Relaxed structures: KAlF4

Shear strain was applied to KAlF4 between [100] and [001]. The strain is the decrease of the right angle between them, in hundredths of a radian. Indices refer to the conventional cell of the ordered crystal (I-4m2). Only the atoms relaxed in the strained cells.

KAlF4 (I-4m2), +1.5% shear strain between [100] and [001], relaxed in PBE (doubtful):
{"group": "Cm", "cell": {"a": 8.176, "b": 7.315, "c": 3.764, "beta": 116.55}, "sites": [["Al", "2a", 0.4998, 0.5, 0.4995], ["F", "2a", 0.2007, 0, 0.9237], ["F", "2a", 0.2982, 0.5, 0.5315], ["F", "4b", 0.4995, 0.2987, 0.2712], ["K", "2a", 0.0022, 0.5, 0.7529]]}

KAlF4 (I-4m2), +3% shear strain between [100] and [001], relaxed in PBE (doubtful):
{"group": "Cm", "cell": {"a": 8.126, "b": 7.315, "c": 3.764, "beta": 115.86}, "sites": [["Al", "2a", 0.4996, 0.5, 0.4986], ["F", "2a", 0.2001, 0, 0.9176], ["F", "2a", 0.2978, 0.5, 0.5357], ["F", "4b", 0.4991, 0.2986, 0.2704], ["K", "2a", 0.0044, 0.5, 0.7572]]}

KAlF4 (I-4m2), +4.5% shear strain between [100] and [001], relaxed in PBE (doubtful):
{"group": "Cm", "cell": {"a": 8.076, "b": 7.315, "c": 3.765, "beta": 115.18}, "sites": [["Al", "2a", 0.4993, 0.5, 0.4972], ["F", "2a", 0.1994, 0, 0.9114], ["F", "2a", 0.2974, 0.5, 0.5397], ["F", "4b", 0.4986, 0.2985, 0.2694], ["K", "2a", 0.0067, 0.5, 0.763]]}
